Relaxed surfaces of Co2PtGe4As2 (P21/c)

Miller indices refer to the conventional cell with roughly a = 8.6 Å, b = 6.0 Å, c = 6.2 Å, beta = 117.2°. A slab's termination, or an adsorbate's site, needn't be the most stable one. Unless it was free, the lattice is the bulk crystal's, which may come from another functional.

A (100) slab (8 As, 8 Co, 16 Ge and 4 Pt atoms, net moment 4.9 μB), relaxed in r2SCAN:
36
Lattice="6.0148 0 0 0 6.237 0 0 0 27.9818" pbc="T T F"
Ge 2.104 1.658 7.317
Ge 0.904 4.777 7.317
Co 5.987 2.576 7.649
Co 3.035 5.695 7.649
As 5.195 0.372 7.758
As 3.827 3.49 7.758
Ge 2.31 0.357 9.626
Ge 0.698 3.476 9.626
Pt 6.005 1.157 10.113
Pt 3.017 4.276 10.113
Ge 3.746 1.991 10.728
Ge 5.276 5.109 10.728
As 0.786 2.066 12.356
As 2.221 5.185 12.356
Co 2.954 2.976 12.701
Co 0.054 6.095 12.701
Ge 3.872 0.723 13.155
Ge 5.15 3.842 13.155
Ge 0.864 0.65 14.827
Ge 2.143 3.769 14.827
Co 3.061 1.516 15.281
Co 5.961 4.634 15.281
As 5.229 2.425 15.626
As 3.794 5.544 15.626
Ge 2.269 2.501 17.253
Ge 0.739 5.619 17.253
Pt 2.998 0.216 17.869
Pt 0.01 3.335 17.869
Ge 5.317 1.016 18.355
Ge 3.705 4.134 18.355
As 2.188 1.002 20.224
As 0.82 4.12 20.224
Co 0.028 1.915 20.332
Co 2.98 5.034 20.332
Ge 3.911 2.834 20.665
Ge 5.111 5.952 20.665

A (30-2) slab (16 As, 16 Co, 32 Ge and 8 Pt atoms, net moment 5 μB), relaxed in r2SCAN:
72
Lattice="6.0148 0 0 0 18.7773 0 0 0 22.877" pbc="T T F"
As 0.889 5.055 7.154
As 2.119 14.444 7.154
Ge 2.351 8.463 7.264
Ge 0.657 17.851 7.264
Ge 1.982 2.081 7.486
Ge 1.025 11.47 7.486
Pt 0.095 7.357 7.602
Pt 2.912 16.746 7.602
Ge 3.784 6.359 7.746
Ge 5.238 15.748 7.746
Co 5.935 1.151 7.854
Ge 5.126 3.338 7.876
Co 2.878 4.232 7.883
Co 3.087 10.54 7.854
Ge 3.896 12.727 7.876
Co 0.13 13.621 7.883
As 3.782 0.301 8.003
As 5.24 9.69 8.003
Ge 0.865 0.194 9.742
Ge 2.143 9.583 9.742
Ge 0.713 6.533 9.802
Ge 2.295 15.922 9.802
As 2.264 3.261 9.854
As 0.743 12.65 9.854
Co 5.975 8.75 10.111
Co 3.047 18.138 10.111
Pt 3.032 5.638 10.169
Pt 5.99 15.026 10.169
Co 0.09 2.408 10.266
Co 2.918 11.797 10.266
Ge 5.316 4.571 10.358
Ge 3.706 13.96 10.358
As 3.824 7.931 10.6
As 5.198 17.32 10.6
Ge 3.929 1.518 10.663
Ge 5.093 10.907 10.663
Ge 0.922 7.871 12.214
Ge 2.086 17.259 12.214
As 0.817 1.458 12.277
As 2.191 10.846 12.277
Ge 2.309 4.818 12.519
Ge 0.699 14.206 12.519
Co 3.097 6.98 12.611
Co 5.925 16.369 12.611
Pt 0.025 3.751 12.708
Pt 2.983 13.14 12.708
Co 2.968 0.639 12.767
Co 0.039 10.028 12.767
As 5.271 6.127 13.024
As 3.751 15.516 13.024
Ge 3.72 2.856 13.076
Ge 3.872 9.194 13.135
Ge 5.302 12.244 13.076
Ge 5.15 18.583 13.135
As 0.775 9.087 14.874
As 2.233 18.476 14.874
Co 5.885 5.156 14.994
Ge 2.119 6.051 15.001
Co 2.928 8.238 15.023
Co 3.137 14.545 14.994
Ge 0.889 15.439 15.001
Co 0.08 17.626 15.023
Ge 0.777 3.03 15.131
Ge 2.231 12.418 15.131
Pt 3.103 2.031 15.275
Pt 5.92 11.42 15.275
Ge 4.989 7.308 15.391
Ge 4.033 16.696 15.391
Ge 5.358 0.926 15.613
Ge 3.664 10.315 15.613
As 3.896 4.334 15.723
As 5.126 13.722 15.723

A (010) slab (8 As, 8 Co, 16 Ge and 4 Pt atoms, net moment 4.8 μB), relaxed in r2SCAN:
36
Lattice="6.237 0 0 2.2458 7.7053 0 0 0 24.9762" pbc="T T F"
As 6.5 1.624 7.098
Ge 5.033 4.521 7.14
Ge 3.909 6.879 7.603
Pt 7.269 3.791 7.972
Co 2.362 1.31 8.052
Co 6.067 6.386 8.171
Ge 3.425 3.319 8.627
Ge 4.71 0.866 8.78
As 1.981 5.989 8.784
Ge 1.524 0.847 10.183
Ge 6.548 3.266 10.265
As 5.182 6.045 10.262
Co 2.955 6.425 10.927
Co 5.534 1.279 11.028
Pt 4.237 3.84 10.963
Ge 1.941 4.418 11.711
As 3.326 1.646 11.762
Ge 6.965 6.889 11.863
Ge 3.847 6.889 13.113
As 6.444 1.646 13.215
Ge 5.059 4.418 13.265
Co 2.415 1.279 13.948
Pt 1.119 3.84 14.013
Co 6.074 6.425 14.049
Ge 3.43 3.266 14.712
As 2.063 6.045 14.714
Ge 4.643 0.847 14.793
Ge 1.591 0.866 16.197
As 5.099 5.989 16.192
Ge 6.543 3.319 16.349
Co 2.949 6.386 16.806
Co 5.48 1.31 16.925
Pt 4.151 3.791 17.004
Ge 7.027 6.879 17.374
Ge 1.915 4.521 17.836
As 3.382 1.624 17.878

A (20-1) slab (12 As, 12 Co, 24 Ge and 6 Pt atoms, net moment 6.2 μB), relaxed in r2SCAN:
54
Lattice="6.0148 0 0 0 11.4599 0 0 0 26.7042" pbc="T T F"
As 0.832 5.862 7.152
Co 2.931 4.961 7.565
Ge 5.135 4.06 7.847
Ge 3.731 7.092 8.016
Ge 2.277 9.189 7.996
Pt 0.048 8.015 8.103
Ge 0.952 0.576 8.846
As 5.181 10.177 9.03
Co 3.022 11.027 9.071
As 2.203 3.478 9.159
Co 0.043 2.645 9.583
Ge 3.885 1.65 9.667
Pt 3.038 5.779 10.144
Ge 0.743 6.744 10.073
Ge 5.331 4.765 10.352
Ge 2.119 9.682 10.705
Co 5.947 8.799 10.883
As 3.799 7.888 11.209
As 0.763 1.228 11.398
Co 2.937 0.313 11.663
Ge 5.123 10.827 11.885
Ge 2.321 4.427 12.132
Ge 3.717 2.399 12.316
Pt 0.005 3.426 12.325
Ge 0.846 7.469 12.732
Co 3.04 6.501 12.955
As 5.214 5.607 13.301
As 2.207 10.387 13.403
Co 0.033 9.493 13.749
Ge 3.854 8.526 13.972
Pt 3.012 1.109 14.379
Ge 0.71 2.136 14.388
Ge 5.328 0.108 14.573
Ge 2.116 5.168 14.819
Co 5.945 4.222 15.041
As 3.77 3.307 15.306
As 0.792 8.107 15.495
Co 2.939 7.196 15.821
Ge 5.127 6.313 16
Ge 2.323 11.229 16.352
Ge 3.75 9.251 16.631
Pt 0.031 10.216 16.56
Ge 0.878 2.884 17.037
Co 3.05 1.89 17.121
As 5.211 1.056 17.545
Co 0.014 4.968 17.633
As 2.173 5.818 17.674
Ge 3.959 3.959 17.858
Pt 3.056 7.98 18.601
Ge 5.284 6.806 18.708
Ge 0.723 8.903 18.688
Ge 2.128 0.474 18.857
Co 5.938 11.034 19.139
As 3.84 10.132 19.552
